Relaxed crystal structures

LiGaO2 (P41212), relaxed in r2SCAN:
{"group": "P4_12_12", "cell": {"a": 5.293, "c": 6.364}, "sites": [["Li", "4a", 0.8154, 0.8154, 0], ["Ga", "4a", 0.1749, 0.1749, 0], ["O", "8b", 0.3249, 0.3011, 0.7624]]}

LiGaO2 (P41212), relaxed in PBEsol:
{"group": "P4_12_12", "cell": {"a": 5.301, "c": 6.379}, "sites": [["Li", "4a", 0.8154, 0.8154, 0], ["Ga", "4a", 0.1755, 0.1755, 0], ["O", "8b", 0.3248, 0.3016, 0.7618]]}

LiGaO2 (P3121), relaxed in r2SCAN:
{"group": "P3_121", "cell": {"a": 4.948, "c": 5.88}, "sites": [["Li", "3b", 0.3574, 0, "5/6"], ["Ga", "3a", 0.3999, 0, "1/3"], ["O", "6c", 0.3812, 0.3476, 0.2483]]}

Li2GeO3 (P21/c), relaxed in r2SCAN:
{"group": "P2_1/n", "cell": {"a": 5.527, "b": 5.047, "c": 9.458, "beta": 90}, "sites": [["Li", "4e", 0.1665, 0.1786, -0.0078], ["Li", "4e", 0.2106, 0.1841, 0.665], ["Ge", "4e", 0.1628, 0.1818, 0.3386], ["O", "4e", 0.2858, 0.3271, 0.1802], ["O", "4e", 0.3161, 0.2967, 0.4834], ["O", "4e", 0.3518, 0.302, 0.8362]]}

LiZnBO3 (Cc), relaxed in r2SCAN:
{"group": "Cc", "cell": {"a": 8.611, "b": 5.094, "c": 6.189, "beta": 116.93}, "sites": [["Zn", "4a", 0.1965, 0.4349, 0.83], ["Li", "4a", 0.8113, 0.5551, 0.1849], ["B", "4a", 0.0102, 0.0741, 0.271], ["O", "4a", 0.0074, 0.3408, 0.284], ["O", "4a", 0.1616, 0.9414, 0.3223], ["O", "4a", 0.8543, 0.9353, 0.2035]]}

LiZnGaO3 (P21/c), relaxed in r2SCAN:
{"group": "P2_1/n", "cell": {"a": 5.5, "b": 5.309, "c": 9.563, "beta": 90.69}, "sites": [["Zn", "4e", 0.1787, 0.1851, -0.0068], ["Li", "4e", 0.1917, 0.1832, 0.6677], ["Ga", "4e", 0.1646, 0.177, 0.3339], ["O", "4e", 0.295, 0.3236, 0.1747], ["O", "4e", 0.3152, 0.3077, 0.4895], ["O", "4e", 0.334, 0.315, 0.8334]]}

Li3BO3 (P21/c), relaxed in r2SCAN:
{"group": "P2_1/c", "cell": {"a": 3.23, "b": 9.292, "c": 8.287, "beta": 97.7}, "sites": [["Li", "4e", 0.7805, 0.2723, 0.2569], ["Li", "4e", 0.2354, 0.0912, 0.9605], ["Li", "4e", 0.2291, 0.3914, 0.0288], ["B", "4e", 0.3942, 0.082, 0.2328], ["O", "4e", 0.6548, 0.0909, 0.3788], ["O", "4e", 0.2562, 0.2096, 0.1527], ["O", "4e", 0.2972, 0.9544, 0.1513]]}

LiMgBO3 (C2/c), relaxed in r2SCAN:
{"group": "C2/c", "cell": {"a": 5.13, "b": 8.946, "c": 9.881, "beta": 91.19}, "sites": [["Li", "8f", 0.6665, 0.5087, 0.151], ["Mg", "8f", 0.1599, 0.334, 0.1225], ["B", "8f", 0.1629, 0.6691, 0.1287], ["O", "8f", 0.4037, 0.1662, 0.0852], ["O", "8f", 0.7805, 0.3042, 0.1628], ["O", "8f", 0.2991, 0.5381, 0.1419]]}

LiMgBO3 (C2/c), relaxed in r2SCAN:
{"group": "C2/c", "cell": {"a": 5.195, "b": 8.805, "c": 9.864, "beta": 91.41}, "sites": [["Li", "8f", 0.6715, 0.4966, 0.0999], ["Mg", "8f", 0.1664, 0.3319, 0.128], ["B", "8f", 0.172, 0.669, 0.1218], ["O", "8f", 0.4124, 0.1677, 0.0853], ["O", "8f", 0.7878, 0.3042, 0.1637], ["O", "8f", 0.3148, 0.5388, 0.1125]]}

LiZn2GaO4 (Cmcm), relaxed in r2SCAN:
{"group": "Cmcm", "cell": {"a": 7.776, "b": 7.506, "c": 6.442}, "sites": [["Li", "4c", 0, 0.684, 0.25], ["Ga", "4c", 0, 0.3252, 0.25], ["Zn", "8e", 0.1819, 0, 0], ["O", "8f", 0, 0.189, 0.0129], ["O", "8g", 0.1807, 0.4878, 0.25]]}
